Relaxed structures from a DFT study of the aqueous equilibrium [Rh(H2O)6]³⁺ + Cl⁻ ⇌ [RhCl(H2O)5]²⁺ + H2O

They can include metastable forms and fragments. Learned potentials proposed many of the starting structures.

A dissolved species (1 Cl, 10 H, 5 O and 1 Rh atoms, charge +2, singlet), relaxed in B3LYP-D4 in a continuum of water:
17
pbc="F F F"
Rh -0.201 0.123 -0.021
Cl -2.139 1.248 0.549
O 1.593 -0.849 -0.521
O -0.721 0.011 -2.001
O -1.129 -1.677 0.276
O 0.442 0.135 1.922
O 0.731 1.899 -0.432
H 1.702 1.831 -0.362
H -0.562 -2.312 0.754
H 1.869 -1.505 0.144
H 1.06 0.866 2.11
H -1.494 -0.557 -2.175
H -0.922 0.875 -2.406
H 0.469 2.629 0.16
H -0.281 0.225 2.571
H 1.535 -1.333 -1.365
H -1.95 -1.607 0.798

A dissolved species (1 Cl, 10 H, 5 O and 1 Rh atoms, charge +2, singlet), relaxed in B3LYP-D4 in a continuum of water:
17
pbc="F F F"
Rh -0.018 0.001 -0.26
Cl 0.733 0.088 -2.446
O -1.454 1.399 -0.68
O -0.736 -0.022 1.713
O 1.332 -1.48 0.157
O -1.393 -1.459 -0.678
O 1.291 1.48 0.277
H 1.958 1.178 0.923
H -1.03 -2.215 -1.175
H 2.202 -1.347 -0.264
H -0.048 0.153 2.381
H -1.627 1.986 0.08
H -1.133 -0.878 1.958
H -1.226 1.986 -1.425
H 1.509 -1.568 1.113
H -2.155 -1.135 -1.194
H 1.796 1.831 -0.48

A dissolved species with 12 outer waters (1 Cl, 34 H, 17 O and 1 Rh atoms, charge +2, singlet), relaxed in B3LYP-D4 in a continuum of water:
53
pbc="F F F"
Rh -0.678 -0.933 -0.904
Cl 0.042 -1.528 -3.05
O -1.516 0.808 -1.609
O -1.428 -0.415 0.964
O 0.047 -2.685 -0.13
O -2.449 -1.959 -1.225
O 1.069 0.065 -0.54
H 1.814 -0.525 -0.212
H -2.346 -2.603 -1.948
H 0.828 -3.032 -0.655
H -0.758 -0.207 1.679
H -1.481 1.543 -0.917
H -1.982 -1.168 1.31
H -1.076 1.197 -2.43
H 0.407 -2.548 0.793
H -3.19 -1.326 -1.508
H 1.437 0.538 -1.351
O 1.241 -2.25 2.226
H 0.919 -1.4 2.62
H 1.262 -2.905 2.939
O 2.086 1.474 -2.499
H 2.798 1.061 -3.012
H 2.486 2.263 -2.047
O 0.277 0.164 2.921
H -0.197 0.41 3.753
H 0.67 0.985 2.552
O 1.014 2.193 1.232
H 1.126 1.469 0.573
H 1.784 2.772 1.119
O 3.03 -1.463 0.36
H 2.585 -1.806 1.173
H 3.839 -1.015 0.651
O -4.133 -0.085 -1.84
H -4.524 -0.119 -2.727
H -3.355 0.509 -1.917
O -0.338 1.928 -3.67
H -0.525 2.879 -3.677
H 0.596 1.848 -3.357
O -1.405 2.806 0.095
H -0.552 2.701 0.581
H -2.095 2.732 0.773
O 2.251 -3.421 -1.425
H 2.774 -2.765 -0.912
H 2.1 -2.999 -2.287
O -1.086 0.723 5.222
H -1.934 1.165 5.056
H -0.622 1.311 5.839
O 3.049 3.647 -1.199
H 3.541 3.427 -0.392
H 2.311 4.198 -0.893
O -2.908 -2.571 1.514
H -3 -2.671 0.547
H -3.808 -2.42 1.841
